Relaxed surfaces of Ti4GeSi7 (P-1)

Miller indices refer to the conventional cell with roughly a = 7.2 Å, b = 7.9 Å, c = 8.0 Å, alpha = 89.8°, beta = 63.2°, gamma = 63.0°. A slab's termination, or an adsorbate's site, needn't be the most stable one. Unless it was free, the lattice is the bulk crystal's, which may come from another functional.

A (010) slab with O added as an adsorbate (Ge4OSi28Ti16), relaxed in RPBE with the first 24 atoms held:
49
Lattice="7.2252 0 0 -3.6117 7.1684 0 0 0 26.9443" pbc="T T F"
Ge -0.904 6.271 6.107
Si -0.904 2.69 6.311
Si 2.709 2.684 6.309
Si 2.71 6.27 6.324
Ti 0.895 0.904 6.78
Ti 4.523 0.907 6.78
Ti 0.911 4.467 6.777
Ti 4.507 4.467 6.782
Si 2.709 0.895 8.76
Si 6.322 0.896 8.765
Si 0.904 2.686 8.772
Si 4.515 2.684 8.769
Si -0.895 4.478 8.757
Si 2.702 4.478 8.764
Si -2.71 6.274 8.756
Si 0.904 6.273 8.759
Ti -0.883 2.68 10.782
Ti 2.69 2.677 10.791
Ti -0.884 6.279 10.79
Ti 2.691 6.28 10.779
Si 0.916 0.882 11.367
Si 4.503 0.905 11.369
Si 0.904 4.48 11.437
Ge 4.515 4.48 11.371
Si 2.707 0.892 13.002
Ge 6.322 0.892 13.078
Si -0.89 4.469 13.079
Si 2.695 4.493 13.073
Ti 0.885 6.269 13.643
Ti 0.922 2.697 13.652
Ti 4.493 2.694 13.653
Ti -2.688 6.255 13.653
Si 0.907 0.881 15.662
Si 4.505 0.9 15.696
Si -0.905 2.689 15.675
Si 2.708 2.687 15.659
Si 0.902 4.492 15.667
Si 4.515 4.474 15.685
Si -0.902 6.277 15.674
Si 2.712 6.26 15.68
Ti 6.329 0.856 17.645
Ti -0.912 4.517 17.646
Ti 2.661 0.941 17.682
Ti 2.692 4.428 17.681
Si 0.802 2.692 17.921
Si -2.709 6.249 18.142
Ge 0.907 6.295 18.326
Si 4.725 2.68 18.503
O 3.163 2.682 19.066

A (010) slab with O added as an adsorbate (Ge4OSi28Ti16), relaxed in RPBE with the first 24 atoms held:
49
Lattice="7.2252 0 0 -3.6117 7.1684 0 0 0 26.9443" pbc="T T F"
Ge -0.904 6.271 6.107
Si -0.904 2.69 6.311
Si 2.709 2.684 6.309
Si 2.71 6.27 6.324
Ti 0.895 0.904 6.78
Ti 4.523 0.907 6.78
Ti 0.911 4.467 6.777
Ti 4.507 4.467 6.782
Si 2.709 0.895 8.76
Si 6.322 0.896 8.765
Si 0.904 2.686 8.772
Si 4.515 2.684 8.769
Si -0.895 4.478 8.757
Si 2.702 4.478 8.764
Si -2.71 6.274 8.756
Si 0.904 6.273 8.759
Ti -0.883 2.68 10.782
Ti 2.69 2.677 10.791
Ti -0.884 6.279 10.79
Ti 2.691 6.28 10.779
Si 0.916 0.882 11.367
Si 4.503 0.905 11.369
Si 0.904 4.48 11.437
Ge 4.515 4.48 11.371
Si 2.71 0.892 13.007
Ge 6.322 0.891 13.074
Si -0.889 4.47 13.078
Si 2.697 4.493 13.08
Ti 0.923 2.692 13.648
Ti 4.497 2.69 13.649
Ti 0.884 6.264 13.647
Ti -2.689 6.26 13.661
Si 0.912 0.899 15.67
Si 4.508 0.886 15.692
Si -0.919 2.693 15.656
Si 2.725 2.69 15.652
Si 0.904 4.486 15.664
Si 4.516 4.482 15.669
Si -0.904 6.276 15.701
Si 2.712 6.276 15.706
Ti -0.906 4.468 17.639
Ti 2.713 4.47 17.639
Ti 2.67 0.938 17.684
Ti 6.363 0.938 17.678
Si 0.904 2.772 17.946
Si 4.517 2.671 18.085
Ge 0.905 6.273 18.37
Si -2.709 6.077 18.494
O 0.902 0.461 19.073

A (010) slab with O added as an adsorbate (Ge4OSi28Ti16), relaxed in RPBE with the first 24 atoms held:
49
Lattice="7.2252 0 0 -3.6117 7.1684 0 0 0 26.9443" pbc="T T F"
Ge -0.904 6.271 6.107
Si -0.904 2.69 6.311
Si 2.709 2.684 6.309
Si 2.71 6.27 6.324
Ti 0.895 0.904 6.78
Ti 4.523 0.907 6.78
Ti 0.911 4.467 6.777
Ti 4.507 4.467 6.782
Si 2.709 0.895 8.76
Si 6.322 0.896 8.765
Si 0.904 2.686 8.772
Si 4.515 2.684 8.769
Si -0.895 4.478 8.757
Si 2.702 4.478 8.764
Si -2.71 6.274 8.756
Si 0.904 6.273 8.759
Ti -0.883 2.68 10.782
Ti 2.69 2.677 10.791
Ti -0.884 6.279 10.79
Ti 2.691 6.28 10.779
Si 0.916 0.882 11.367
Si 4.503 0.905 11.369
Si 0.904 4.48 11.437
Ge 4.515 4.48 11.371
Si 2.709 0.893 13.012
Ge 6.32 0.895 13.068
Si -0.89 4.468 13.082
Si 2.695 4.489 13.072
Ti 0.923 2.691 13.639
Ti 4.498 2.7 13.648
Ti -2.697 6.261 13.657
Ti 0.886 6.262 13.656
Si 0.905 0.891 15.68
Si 4.502 0.908 15.672
Si -0.905 2.679 15.662
Si 2.707 2.698 15.657
Si 0.897 4.465 15.668
Si 4.51 4.482 15.681
Si -0.905 6.269 15.676
Si 2.706 6.268 15.681
Ti 2.697 0.963 17.637
Ti -0.915 4.41 17.636
Ti 6.294 0.869 17.685
Ti 2.682 4.505 17.686
Si 0.903 2.667 18.145
Si 4.516 2.707 18.146
Ge 0.785 6.271 18.163
Si -2.499 6.272 18.456
O 3.208 6.274 19.103
